Relaxed surfaces of Mo3Si (Pm-3n)

Miller indices refer to the conventional cell with roughly a = 4.9 Å. A slab's termination, or an adsorbate's site, needn't be the most stable one. Unless it was free, the lattice is the bulk crystal's, which may come from another functional.

A (100) slab (24 Mo and 8 Si atoms), relaxed in RPBE:
32
Lattice="6.9692 0 0 0 6.9692 0 0 0 24.436" pbc="T T F"
Mo 1.742 1.742 7.53
Si 3.517 3.517 8.483
Si 6.936 6.936 8.483
Mo 4.325 0.923 8.682
Mo 6.129 2.561 8.682
Mo 0.923 4.325 8.682
Mo 2.561 6.129 8.682
Mo 5.227 5.227 9.521
Mo 1.742 1.742 9.818
Mo 6.128 0.885 11
Mo 4.326 2.6 11
Si 6.953 3.5 11.004
Mo 2.6 4.326 11
Mo 0.885 6.128 11
Si 3.5 6.953 11.004
Mo 5.227 5.227 12.078
Mo 1.742 1.742 12.358
Si 0.016 0.016 13.432
Mo 4.37 0.842 13.436
Mo 6.084 2.643 13.436
Si 3.469 3.469 13.432
Mo 0.842 4.37 13.436
Mo 2.643 6.084 13.436
Mo 5.227 5.227 14.618
Mo 1.742 1.742 14.915
Mo 6.046 0.84 15.754
Mo 4.408 2.644 15.754
Mo 2.644 4.408 15.754
Mo 0.84 6.046 15.754
Si 3.452 0.033 15.953
Si 0.033 3.452 15.953
Mo 5.227 5.227 16.906

A (100) slab with H added as an adsorbate (1 H, 24 Mo and 8 Si atoms), relaxed in RPBE with the first 23 atoms held:
33
Lattice="6.9692 0 0 0 6.9692 0 0 0 24.436" pbc="T T F"
Mo 1.742 1.742 6.28
Si 3.517 3.517 7.233
Si 6.936 6.936 7.233
Mo 4.325 0.923 7.432
Mo 6.129 2.561 7.432
Mo 0.923 4.325 7.432
Mo 2.561 6.129 7.432
Mo 5.227 5.227 8.271
Mo 1.742 1.742 8.568
Mo 6.128 0.885 9.75
Mo 4.326 2.6 9.75
Mo 2.6 4.326 9.75
Mo 0.885 6.128 9.75
Si 6.953 3.5 9.754
Si 3.5 6.953 9.754
Mo 5.227 5.227 10.828
Mo 1.742 1.742 11.108
Si 0.016 0.016 12.182
Mo 4.37 0.842 12.186
Mo 6.084 2.643 12.186
Si 3.469 3.469 12.182
Mo 0.842 4.37 12.186
Mo 2.643 6.084 12.186
Mo 5.23 5.23 13.368
Mo 1.746 1.746 13.666
Mo 6.054 0.846 14.511
Mo 4.415 2.619 14.527
Mo 2.619 4.415 14.527
Mo 0.846 6.054 14.511
Si 3.46 0.026 14.689
Si 0.026 3.46 14.689
Mo 5.237 5.237 15.659
H 3.801 3.801 16.021

A (100) slab with OH added as an adsorbate (1 H, 24 Mo, 1 O and 8 Si atoms), relaxed in RPBE with the first 23 atoms held:
34
Lattice="6.9692 0 0 0 6.9692 0 0 0 24.436" pbc="T T F"
Mo 1.742 1.742 6.28
Si 3.517 3.517 7.233
Si 6.936 6.936 7.233
Mo 4.325 0.923 7.432
Mo 6.129 2.561 7.432
Mo 0.923 4.325 7.432
Mo 2.561 6.129 7.432
Mo 5.227 5.227 8.271
Mo 1.742 1.742 8.568
Mo 6.128 0.885 9.75
Mo 4.326 2.6 9.75
Mo 2.6 4.326 9.75
Mo 0.885 6.128 9.75
Si 6.953 3.5 9.754
Si 3.5 6.953 9.754
Mo 5.227 5.227 10.828
Mo 1.742 1.742 11.108
Si 0.016 0.016 12.182
Mo 4.37 0.842 12.186
Mo 6.084 2.643 12.186
Si 3.469 3.469 12.182
Mo 0.842 4.37 12.186
Mo 2.643 6.084 12.186
Mo 5.229 5.229 13.368
Mo 1.736 1.736 13.658
Mo 6.012 0.877 14.543
Mo 4.401 2.646 14.509
Mo 2.647 4.401 14.508
Mo 0.878 6.011 14.542
Si 3.449 0.021 14.668
Si 0.021 3.448 14.669
Mo 5.227 5.225 15.669
O 6.751 6.749 16.335
H 0.183 0.178 17.124

A (100) slab with OH added as an adsorbate (1 H, 24 Mo, 1 O and 8 Si atoms), relaxed in RPBE with the first 23 atoms held:
34
Lattice="6.9692 0 0 0 6.9692 0 0 0 24.436" pbc="T T F"
Mo 1.742 1.742 6.28
Si 3.517 3.517 7.233
Si 6.936 6.936 7.233
Mo 4.325 0.923 7.432
Mo 6.129 2.561 7.432
Mo 0.923 4.325 7.432
Mo 2.561 6.129 7.432
Mo 5.227 5.227 8.271
Mo 1.742 1.742 8.568
Mo 6.128 0.885 9.75
Mo 4.326 2.6 9.75
Mo 2.6 4.326 9.75
Mo 0.885 6.128 9.75
Si 6.953 3.5 9.754
Si 3.5 6.953 9.754
Mo 5.227 5.227 10.828
Mo 1.742 1.742 11.108
Si 0.016 0.016 12.182
Mo 4.37 0.842 12.186
Mo 6.084 2.643 12.186
Si 3.469 3.469 12.182
Mo 0.842 4.37 12.186
Mo 2.643 6.084 12.186
Mo 5.235 5.219 13.333
Mo 1.743 1.742 13.666
Mo 6.049 0.84 14.505
Mo 4.425 2.63 14.51
Mo 2.644 4.404 14.505
Mo 0.854 6.028 14.51
Si 6.968 3.485 14.672
Si 3.493 6.959 14.658
Mo 5.229 5.225 15.795
O 4.88 5.598 17.641
H 4.302 6.206 18.13
